Relaxed structures from a DFT study of Ti(NMe2)4 adsorbed on bare Co(0001)

They can include metastable forms and reference structures, such as a clean host or a free molecule. Learned potentials proposed many of the starting structures, and made any amorphous part.

The free adsorbate (C8H24N4Ti), relaxed in r2SCAN+rVV10:
37
C8H24N4Ti
Ti 0 -0.001 0.001
C -1.556 -0.812 -2.293
N -1.626 -0.19 -0.989
C -2.978 0.126 -0.601
H -2.145 -1.741 -2.334
H -1.942 -0.147 -3.08
H -0.522 -1.061 -2.548
H -3.448 0.825 -1.309
H -2.995 0.583 0.389
H -3.612 -0.774 -0.569
C 2.423 -1.793 -0.425
N 1.028 -1.61 -0.106
C 0.331 -2.865 0.07
H 2.554 -2.373 -1.352
H 2.913 -0.829 -0.56
H 2.951 -2.338 0.372
H -0.728 -2.693 0.285
H 0.75 -3.449 0.904
H 0.391 -3.495 -0.831
C 0.829 2.161 -1.974
N 1.017 1.441 -0.739
C 2.097 1.982 0.058
H 0.003 1.733 -2.543
H 1.732 2.127 -2.602
H 0.602 3.223 -1.794
H 2.197 1.431 0.998
H 3.06 1.92 -0.47
H 1.929 3.041 0.308
C -0.274 -0.488 2.991
N -0.417 0.359 1.833
C -0.871 1.69 2.173
H 0.078 -1.478 2.7
H 0.447 -0.07 3.712
H -1.229 -0.607 3.525
H -0.945 2.314 1.278
H -1.863 1.671 2.65
H -0.183 2.189 2.872

A slab (C8Co112H24N4Ti, net moment 199.7 μB), relaxed in r2SCAN+rVV10 with the first 56 atoms held:
149
Lattice="13.0347 0 0 -6.5174 11.2884 0 0 0 30" pbc="T T F"
Co 3.724 0.537 5
Co 10.242 0.537 5
Co -0.466 1.344 5
Co 6.052 1.344 5
Co 1.862 2.15 5
Co 8.38 2.15 5
Co 4.19 2.957 5
Co 10.707 2.957 5
Co 0 3.763 5
Co 6.517 3.763 5
Co 2.328 4.569 5
Co 8.845 4.569 5
Co -1.862 5.375 5
Co 4.655 5.375 5
Co 0.466 6.182 5
Co 6.983 6.182 5
Co -3.724 6.988 5
Co 2.793 6.988 5
Co -1.397 7.794 5
Co 5.121 7.794 5
Co 0.931 8.601 5
Co 7.448 8.601 5
Co -3.259 9.407 5
Co 3.259 9.407 5
Co -0.931 10.213 5
Co 5.586 10.213 5
Co -5.121 11.02 5
Co 1.397 11.02 5
Co 5.121 0.269 7.001
Co 11.638 0.269 7.001
Co 0.931 1.075 7.001
Co 7.448 1.075 7.001
Co 3.259 1.881 7.001
Co 9.776 1.881 7.001
Co -0.931 2.688 7.001
Co 5.586 2.688 7.001
Co 1.397 3.494 7.001
Co 7.914 3.494 7.001
Co 3.724 4.3 7.001
Co 10.242 4.3 7.001
Co -0.466 5.107 7.001
Co 6.052 5.107 7.001
Co 1.862 5.913 7.001
Co 8.38 5.913 7.001
Co -2.328 6.719 7.001
Co 4.19 6.719 7.001
Co 0 7.526 7.001
Co 6.517 7.526 7.001
Co -4.19 8.332 7.001
Co 2.328 8.332 7.001
Co -1.862 9.138 7.001
Co 4.655 9.138 7.001
Co 0.466 9.945 7.001
Co 6.983 9.945 7.001
Co -3.724 10.751 7.001
Co 2.793 10.751 7.001
Co 10.249 0.543 9.042
Co 1.872 2.154 9.047
Co 4.198 2.964 9.041
Co 10.709 2.963 9.048
Co 6.524 3.77 9.042
Co 8.854 4.57 9.049
Co 0.476 6.193 9.049
Co -3.719 6.992 9.048
Co 2.795 6.996 9.049
Co -1.389 7.802 9.042
Co -3.252 9.415 9.041
Co 3.266 9.415 9.04
Co 5.597 10.22 9.049
Co 3.767 0.537 9.097
Co -0.458 1.354 9.053
Co 8.363 2.13 9.1
Co 0.008 3.77 9.053
Co 2.333 4.575 9.055
Co -1.852 5.381 9.052
Co 4.659 5.386 9.05
Co 6.992 6.192 9.054
Co 5.129 7.799 9.055
Co 0.925 8.642 9.097
Co 7.452 8.609 9.054
Co -5.11 11.031 9.05
Co 6.07 1.321 9.156
Co -0.902 10.246 9.153
Co 1.372 11.034 9.155
Co -1.877 9.121 10.945
Co 11.663 0.268 10.963
Co 0.927 1.084 10.976
Co 3.241 1.915 10.955
Co 9.818 1.89 10.96
Co -0.915 2.697 10.976
Co 5.58 2.723 10.952
Co 1.393 3.504 10.98
Co 7.917 3.536 10.961
Co 3.724 4.321 10.968
Co 10.254 4.311 10.973
Co -0.462 5.098 10.977
Co 6.05 5.131 10.963
Co 1.87 5.909 10.977
Co 8.383 5.927 10.977
Co -2.337 6.711 10.963
Co 4.2 6.721 10.981
Co -0.008 7.494 10.96
Co 6.521 7.53 10.986
Co -4.198 8.323 10.963
Co 2.363 8.318 10.956
Co 4.675 9.137 10.967
Co 6.978 9.944 10.979
Co -3.753 10.739 10.962
Co 2.829 10.748 10.951
Co 5.059 0.293 11.263
Co 7.492 1.123 11.278
Co 0.496 9.886 11.263
H 9.89 2.091 13.229
H 8.15 3.621 13.235
H 0.136 7.343 13.237
H -3.938 10.911 13.231
N 4.556 0.389 13.287
N 7.849 1.525 13.331
N 0.648 9.4 13.288
H 9.626 0.358 13.448
H 3.094 1.911 13.496
H 4.749 2.499 13.496
H 6.466 3.14 13.458
H 2.338 8.14 13.507
H -1.241 8.427 13.464
H -2.691 9.682 13.471
H 2.717 9.855 13.504
Ti 6.528 0.015 13.561
C 9.248 1.338 13.727
C 7.487 2.887 13.733
C -0.193 8.282 13.723
C -2.968 10.704 13.723
C 4.118 1.68 13.834
C 1.982 9.128 13.841
H 9.387 1.477 14.806
H 7.61 3.039 14.812
H -0.103 8.119 14.804
H -3.146 10.779 14.803
H 4.12 1.651 14.933
H 1.948 9.13 14.94
N 6.534 0.025 15.521
H -1.386 9.726 15.553
H 7.89 1.554 16.035
C -0.824 10.367 16.231
C 7.238 0.822 16.499
H -0.226 9.713 16.884
H -1.551 10.883 16.877
H 7.857 0.191 17.157
H 6.536 1.365 17.151

A slab (C8Co112H24N4Ti, net moment 199.7 μB), relaxed in r2SCAN+rVV10 with the first 56 atoms held:
149
Lattice="13.0347 0 0 -6.5174 11.2884 0 0 0 30" pbc="T T F"
Co 3.724 0.537 5
Co 10.242 0.537 5
Co -0.466 1.344 5
Co 6.052 1.344 5
Co 1.862 2.15 5
Co 8.38 2.15 5
Co 4.19 2.957 5
Co 10.707 2.957 5
Co 0 3.763 5
Co 6.517 3.763 5
Co 2.328 4.569 5
Co 8.845 4.569 5
Co -1.862 5.375 5
Co 4.655 5.375 5
Co 0.466 6.182 5
Co 6.983 6.182 5
Co -3.724 6.988 5
Co 2.793 6.988 5
Co -1.397 7.794 5
Co 5.121 7.794 5
Co 0.931 8.601 5
Co 7.448 8.601 5
Co -3.259 9.407 5
Co 3.259 9.407 5
Co -0.931 10.213 5
Co 5.586 10.213 5
Co -5.121 11.02 5
Co 1.397 11.02 5
Co 5.121 0.269 7.001
Co 11.638 0.269 7.001
Co 0.931 1.075 7.001
Co 7.448 1.075 7.001
Co 3.259 1.881 7.001
Co 9.776 1.881 7.001
Co -0.931 2.688 7.001
Co 5.586 2.688 7.001
Co 1.397 3.494 7.001
Co 7.914 3.494 7.001
Co 3.724 4.3 7.001
Co 10.242 4.3 7.001
Co -0.466 5.107 7.001
Co 6.052 5.107 7.001
Co 1.862 5.913 7.001
Co 8.38 5.913 7.001
Co -2.328 6.719 7.001
Co 4.19 6.719 7.001
Co 0 7.526 7.001
Co 6.517 7.526 7.001
Co -4.19 8.332 7.001
Co 2.328 8.332 7.001
Co -1.862 9.138 7.001
Co 4.655 9.138 7.001
Co 0.466 9.945 7.001
Co 6.983 9.945 7.001
Co -3.724 10.751 7.001
Co 2.793 10.751 7.001
Co -0.459 1.349 9.046
Co 6.054 1.341 9.037
Co 4.198 2.96 9.047
Co 8.854 4.577 9.046
Co -1.859 5.391 9.038
Co 0.47 6.188 9.045
Co 5.13 7.805 9.046
Co 0.952 8.606 9.05
Co 5.604 10.22 9.038
Co 1.403 11.027 9.047
Co 3.705 0.523 9.089
Co 10.25 0.547 9.058
Co 1.865 2.17 9.051
Co 8.389 2.155 9.056
Co 10.713 2.962 9.057
Co 0.002 3.771 9.058
Co 6.526 3.764 9.055
Co 2.335 4.579 9.055
Co 4.661 5.382 9.054
Co 6.983 6.179 9.053
Co -3.734 7.024 9.092
Co 2.802 6.994 9.055
Co -1.396 7.831 9.085
Co 7.487 8.597 9.091
Co 3.27 9.418 9.056
Co -0.941 10.191 9.088
Co -5.083 11.025 9.086
Co -3.252 9.414 9.269
Co 5.122 0.266 10.936
Co -2.324 6.731 10.938
Co 6.995 9.95 10.939
Co 11.642 0.27 10.97
Co 0.906 1.115 10.954
Co 7.452 1.084 10.966
Co 3.262 1.935 10.96
Co 9.781 1.885 10.99
Co -0.938 2.697 10.982
Co 5.6 2.687 10.965
Co 1.39 3.519 10.981
Co 7.92 3.481 10.977
Co 3.731 4.316 10.977
Co 10.253 4.301 10.965
Co -0.469 5.109 10.971
Co 6.042 5.091 10.978
Co 1.873 5.911 10.98
Co 8.369 5.872 10.96
Co 4.184 6.721 10.977
Co 0.045 7.507 10.953
Co 6.481 7.508 10.957
Co 2.355 8.333 10.981
Co 4.66 9.152 10.967
Co 0.52 9.956 10.96
Co 2.813 10.764 10.979
Co -4.238 8.276 11.284
Co -1.767 9.121 11.269
Co -3.753 10.838 11.268
H 3.124 2.067 13.214
H 8.156 5.795 13.213
N 2.623 0.009 13.302
H 6.417 7.328 13.25
N 8.459 7.888 13.348
N -1.299 9.027 13.301
H 0.673 9.801 13.26
H 4.507 0.995 13.466
H 0.926 1.264 13.494
H -3.196 6.27 13.463
H -1.486 6.915 13.503
H 0.166 7.509 13.499
H 6.683 9.057 13.479
H -5.962 10.838 13.524
H -0.578 11.024 13.494
Ti -3.265 9.396 13.584
C 3.458 1.139 13.719
C 8.816 6.519 13.73
C -0.3 10.003 13.748
C 1.287 0.285 13.849
C -0.857 7.734 13.843
C 7.061 8.076 13.752
H 3.363 1.324 14.797
H 8.678 6.348 14.806
H 6.929 7.93 14.831
H -0.131 9.926 14.829
H 1.319 0.306 14.947
H -0.855 7.76 14.941
N -3.27 9.388 15.541
H -1.911 11.012 15.572
H 8.468 7.806 16.051
C -2.464 10.364 16.25
C -3.941 8.561 16.517
H -1.731 9.873 16.908
H -3.087 11.008 16.89
H -3.217 8.042 17.164
H -4.581 9.164 17.179

The free adsorbate (C8H24N4Ti), relaxed in r2SCAN+rVV10:
37
C8H24N4Ti
Ti -0.012 0.008 -0.002
C 2.134 1.34 -1.715
N 1.069 1.395 -0.745
C 0.873 2.724 -0.207
H 1.934 2 -2.573
H 3.095 1.659 -1.281
H 2.255 0.323 -2.089
H 1.786 3.107 0.275
H 0.077 2.724 0.543
H 0.592 3.443 -0.992
C -2.702 -0.924 -0.427
N -1.814 0.203 -0.616
C -2.441 1.287 -1.331
H -2.186 -1.741 0.088
H -3.581 -0.652 0.177
H -3.072 -1.316 -1.386
H -3.322 1.669 -0.794
H -2.785 0.969 -2.328
H -1.74 2.112 -1.465
C 0.403 -2.134 -1.915
N 0.701 -1.671 -0.577
C 1.475 -2.628 0.175
H -0.2 -1.398 -2.454
H -0.155 -3.083 -1.903
H 1.321 -2.305 -2.497
H 1.673 -2.253 1.18
H 0.948 -3.591 0.27
H 2.44 -2.836 -0.311
C -1.04 -0.054 2.847
N 0.049 0.086 1.911
C 1.301 0.391 2.569
H -1.972 -0.271 2.323
H -0.854 -0.867 3.565
H -1.19 0.866 3.434
H 2.102 0.516 1.835
H 1.236 1.319 3.158
H 1.601 -0.412 3.259

A slab (C8Co112H24N4Ti, net moment 185.6 μB), relaxed in rev-vdW-DF2 with the first 56 atoms held:
149
Lattice="13.0856 0 0 -6.5428 11.3324 0 0 0 30.117" pbc="T T F"
Co 3.738 0.539 5.019
Co 10.282 0.539 5.019
Co -0.468 1.349 5.019
Co 6.076 1.349 5.019
Co 1.869 2.158 5.019
Co 8.413 2.158 5.019
Co 4.206 2.969 5.019
Co 10.749 2.969 5.019
Co 0 3.778 5.019
Co 6.542 3.778 5.019
Co 2.337 4.587 5.019
Co 8.879 4.587 5.019
Co -1.869 5.396 5.019
Co 4.673 5.396 5.019
Co 0.468 6.206 5.019
Co 7.01 6.206 5.019
Co -3.739 7.015 5.019
Co 2.804 7.015 5.019
Co -1.402 7.824 5.019
Co 5.141 7.824 5.019
Co 0.935 8.634 5.019
Co 7.477 8.634 5.019
Co -3.272 9.444 5.019
Co 3.272 9.444 5.019
Co -0.935 10.253 5.019
Co 5.608 10.253 5.019
Co -5.141 11.063 5.019
Co 1.402 11.063 5.019
Co 5.141 0.27 7.028
Co 11.683 0.27 7.028
Co 0.935 1.079 7.028
Co 7.477 1.079 7.028
Co 3.272 1.888 7.028
Co 9.814 1.888 7.028
Co -0.935 2.698 7.028
Co 5.608 2.698 7.028
Co 1.402 3.508 7.028
Co 7.945 3.508 7.028
Co 3.738 4.317 7.028
Co 10.282 4.317 7.028
Co -0.468 5.127 7.028
Co 6.076 5.127 7.028
Co 1.869 5.936 7.028
Co 8.413 5.936 7.028
Co -2.337 6.745 7.028
Co 4.206 6.745 7.028
Co 0 7.555 7.028
Co 6.542 7.555 7.028
Co -4.206 8.364 7.028
Co 2.337 8.364 7.028
Co -1.869 9.174 7.028
Co 4.673 9.174 7.028
Co 0.468 9.984 7.028
Co 7.01 9.984 7.028
Co -3.739 10.793 7.028
Co 2.804 10.793 7.028
Co 3.778 0.534 9.098
Co 10.284 0.54 9.055
Co -0.463 1.351 9.065
Co 8.396 2.134 9.101
Co 1.874 2.156 9.062
Co 4.215 2.967 9.054
Co 10.752 2.971 9.061
Co 0.006 3.778 9.067
Co 6.549 3.776 9.055
Co 2.343 4.584 9.066
Co 8.889 4.586 9.062
Co -1.861 5.399 9.065
Co 4.678 5.399 9.064
Co 0.478 6.207 9.062
Co 7.017 6.208 9.066
Co -3.733 7.014 9.063
Co 2.808 7.013 9.062
Co -1.394 7.829 9.054
Co 5.147 7.824 9.068
Co 7.483 8.635 9.066
Co 0.93 8.666 9.098
Co -3.263 9.447 9.054
Co 3.276 9.446 9.054
Co 5.617 10.254 9.063
Co -5.135 11.068 9.062
Co 6.094 1.318 9.163
Co -0.904 10.282 9.159
Co 1.375 11.071 9.163
Co 11.704 0.266 10.995
Co 0.928 1.086 11.007
Co 3.248 1.919 10.98
Co 9.858 1.9 10.982
Co -0.918 2.703 11.009
Co 5.601 2.733 10.98
Co 1.4 3.516 11.013
Co 7.954 3.55 10.983
Co 3.742 4.33 10.999
Co 10.297 4.329 11.004
Co -0.464 5.116 11.009
Co 6.075 5.144 10.996
Co 1.881 5.925 11.007
Co 8.418 5.951 11.01
Co -2.341 6.739 10.995
Co 4.221 6.741 11.014
Co -0.001 7.516 10.984
Co 6.549 7.557 11.018
Co 2.375 8.341 10.98
Co -4.209 8.356 10.996
Co -1.883 9.153 10.975
Co 4.692 9.171 10.999
Co 7.004 9.978 11.011
Co -3.772 10.782 10.984
Co 2.844 10.785 10.98
Co 5.074 0.291 11.271
Co 7.521 1.125 11.28
Co 0.504 9.917 11.27
H 9.923 2.112 13.231
H 8.158 3.643 13.229
H 0.164 7.368 13.236
H -3.942 10.924 13.237
N 4.579 0.384 13.291
N 7.874 1.532 13.336
N 0.668 9.439 13.291
H 9.665 0.366 13.466
H 3.094 1.898 13.506
H 4.756 2.506 13.506
H 6.467 3.14 13.467
H 2.377 8.184 13.504
H -1.226 8.453 13.478
H -2.671 9.701 13.476
H 2.744 9.915 13.505
Ti 6.558 0.011 13.564
C 9.278 1.354 13.737
C 7.499 2.897 13.736
C -0.168 8.312 13.731
C -2.961 10.728 13.732
C 4.128 1.674 13.845
C 2.01 9.176 13.843
H 9.414 1.505 14.825
H 7.631 3.054 14.823
H -0.067 8.145 14.82
H -3.139 10.803 14.82
H 4.132 1.639 14.952
H 1.975 9.175 14.95
N 6.55 0.002 15.54
H -1.386 9.725 15.595
H 7.897 1.561 16.042
C -0.818 10.38 16.265
C 7.252 0.815 16.513
H -0.201 9.732 16.922
H -1.547 10.897 16.923
H 7.889 0.19 17.174
H 6.542 1.354 17.174

A slab (C8Co112H24N4Ti, net moment 188.4 μB), relaxed in vdW-DF2 with the first 56 atoms held:
149
Lattice="13.4975 0 0 -6.7487 11.6892 0 0 0 31.065" pbc="T T F"
Co 3.856 0.556 5.177
Co 10.606 0.556 5.177
Co -0.483 1.392 5.177
Co 6.267 1.392 5.177
Co 1.928 2.226 5.177
Co 8.678 2.226 5.177
Co 4.339 3.062 5.177
Co 11.087 3.062 5.177
Co 0 3.897 5.177
Co 6.748 3.897 5.177
Co 2.411 4.731 5.177
Co 9.159 4.731 5.177
Co -1.928 5.566 5.177
Co 4.82 5.566 5.177
Co 0.482 6.402 5.177
Co 7.231 6.402 5.177
Co -3.856 7.236 5.177
Co 2.892 7.236 5.177
Co -1.447 8.071 5.177
Co 5.303 8.071 5.177
Co 0.964 8.906 5.177
Co 7.712 8.906 5.177
Co -3.375 9.741 5.177
Co 3.375 9.741 5.177
Co -0.964 10.576 5.177
Co 5.784 10.576 5.177
Co -5.303 11.411 5.177
Co 1.447 11.411 5.177
Co 5.303 0.279 7.249
Co 12.051 0.279 7.249
Co 0.964 1.113 7.249
Co 7.712 1.113 7.249
Co 3.375 1.948 7.249
Co 10.123 1.948 7.249
Co -0.964 2.783 7.249
Co 5.784 2.783 7.249
Co 1.447 3.618 7.249
Co 8.195 3.618 7.249
Co 3.856 4.453 7.249
Co 10.606 4.453 7.249
Co -0.483 5.288 7.249
Co 6.267 5.288 7.249
Co 1.928 6.123 7.249
Co 8.677 6.123 7.249
Co -2.411 6.957 7.249
Co 4.339 6.957 7.249
Co 0 7.793 7.249
Co 6.748 7.793 7.249
Co -4.339 8.628 7.249
Co 2.411 8.628 7.249
Co -1.928 9.462 7.249
Co 4.82 9.462 7.249
Co 0.483 10.298 7.249
Co 7.231 10.298 7.249
Co -3.856 11.133 7.249
Co 2.892 11.133 7.249
Co 10.612 0.559 9.344
Co 1.933 2.224 9.343
Co 4.348 3.066 9.339
Co 6.76 3.897 9.345
Co 0.495 6.402 9.346
Co 2.9 7.232 9.344
Co -1.436 8.079 9.341
Co -3.358 9.745 9.342
Co 3.389 9.742 9.34
Co -5.293 11.417 9.348
Co 3.908 0.547 9.399
Co -0.478 1.394 9.359
Co 6.262 1.365 9.422
Co 8.672 2.213 9.357
Co 11.093 3.065 9.357
Co 0.007 3.897 9.359
Co 2.417 4.73 9.357
Co 9.17 4.731 9.359
Co -1.919 5.569 9.359
Co 4.832 5.57 9.356
Co 7.243 6.403 9.361
Co -3.849 7.235 9.357
Co 5.316 8.07 9.358
Co 0.959 8.946 9.398
Co 7.725 8.909 9.359
Co 5.799 10.579 9.356
Co 1.43 11.395 9.421
Co -0.921 10.614 9.477
Co 3.353 1.977 11.314
Co 10.134 1.951 11.333
Co 5.789 2.816 11.325
Co 8.202 3.625 11.337
Co 3.862 4.465 11.343
Co -2.407 6.957 11.346
Co 0.001 7.766 11.32
Co -4.331 8.625 11.347
Co 2.451 8.605 11.316
Co -1.923 9.462 11.333
Co 4.841 9.462 11.344
Co -3.873 11.124 11.323
Co 2.929 11.131 11.325
Co 12.064 0.281 11.352
Co 0.964 1.119 11.351
Co 7.715 1.108 11.411
Co -0.958 2.786 11.36
Co 1.444 3.625 11.356
Co 10.614 4.457 11.36
Co -0.477 5.282 11.357
Co 6.278 5.297 11.355
Co 1.939 6.119 11.352
Co 8.687 6.126 11.364
Co 4.358 6.954 11.358
Co 6.762 7.795 11.364
Co 7.233 10.299 11.358
Co 5.26 0.323 11.745
Co 0.541 10.248 11.749
N 4.859 0.493 13.914
H 0.172 7.784 13.869
N 0.724 9.848 13.908
H -3.885 11.418 13.87
H 10.112 2.04 13.998
H 5.022 2.63 13.951
H 2.832 10.233 14
H 3.375 2.027 14.059
H 8.18 3.594 14.064
H 2.401 8.534 14.099
H -1.181 8.88 14.127
H -2.657 10.192 14.17
Ti 6.826 0.062 14.421
H 9.903 0.347 14.44
C 4.408 1.842 14.378
C -0.134 8.713 14.367
C 2.101 9.543 14.41
C -2.934 11.222 14.383
N 8.119 1.515 14.52
C 9.577 1.356 14.672
C 7.757 2.915 14.818
H 6.681 3.061 14.833
H -0.027 8.559 15.447
H 4.441 1.901 15.476
H 2.128 9.587 15.508
H -3.111 11.337 15.459
H 9.887 1.595 15.7
H 8.156 3.214 15.797
H -1.592 9.937 16.335
N -0.128 11.494 16.382
H 8.046 1.257 17.005
C -1.026 10.529 17.047
C 7.356 0.536 17.431
H -0.453 9.836 17.682
H -1.743 11.048 17.701
H 6.662 1.073 18.094
H 1.181 11.53 18.062

The free adsorbate (C8H24N4Ti), relaxed in rev-vdW-DF2:
37
C8H24N4Ti
Ti 0.001 0 0.001
C -1.575 -0.832 -2.291
N -1.635 -0.195 -0.99
C -2.984 0.151 -0.601
H -2.191 -1.754 -2.326
H -1.947 -0.16 -3.092
H -0.539 -1.11 -2.543
H -3.448 0.856 -1.321
H -2.992 0.623 0.391
H -3.64 -0.744 -0.558
C 2.439 -1.787 -0.413
N 1.035 -1.616 -0.113
C 0.34 -2.878 0.051
H 2.59 -2.367 -1.347
H 2.929 -0.812 -0.538
H 2.964 -2.336 0.396
H -0.732 -2.711 0.246
H 0.749 -3.463 0.9
H 0.423 -3.514 -0.854
C 0.831 2.152 -1.993
N 1.015 1.453 -0.74
C 2.094 2.008 0.055
H 0.001 1.713 -2.562
H 1.744 2.107 -2.622
H 0.604 3.227 -1.832
H 2.187 1.474 1.015
H 3.069 1.93 -0.469
H 1.929 3.082 0.28
C -0.284 -0.506 2.996
N -0.412 0.359 1.844
C -0.861 1.693 2.196
H 0.068 -1.502 2.694
H 0.438 -0.1 3.735
H -1.251 -0.627 3.524
H -0.918 2.335 1.302
H -1.868 1.675 2.662
H -0.175 2.18 2.919

The free adsorbate (C8H24N4Ti), relaxed in vdW-DF2:
37
C8H24N4Ti
Ti -0.001 -0.001 -0.001
C -1.634 -0.845 -2.33
N -1.659 -0.199 -1.011
C -3.018 0.174 -0.607
H -2.261 -1.75 -2.349
H -2.006 -0.17 -3.116
H -0.615 -1.137 -2.596
H -3.471 0.877 -1.323
H -3.007 0.647 0.375
H -3.678 -0.707 -0.553
C 2.474 -1.798 -0.385
N 1.042 -1.646 -0.114
C 0.366 -2.942 0.032
H 2.649 -2.367 -1.312
H 2.946 -0.822 -0.494
H 2.982 -2.338 0.429
H -0.703 -2.802 0.208
H 0.773 -3.515 0.879
H 0.482 -3.562 -0.87
C 0.856 2.152 -2.032
N 1.037 1.473 -0.746
C 2.124 2.066 0.045
H 0.041 1.693 -2.592
H 1.768 2.1 -2.645
H 0.616 3.218 -1.893
H 2.221 1.559 1.007
H 3.09 1.986 -0.477
H 1.944 3.135 0.241
C -0.305 -0.524 3.021
N -0.419 0.373 1.867
C -0.862 1.719 2.256
H 0.028 -1.513 2.703
H 0.418 -0.141 3.758
H -1.27 -0.636 3.538
H -0.913 2.374 1.383
H -1.861 1.695 2.718
H -0.174 2.176 2.984
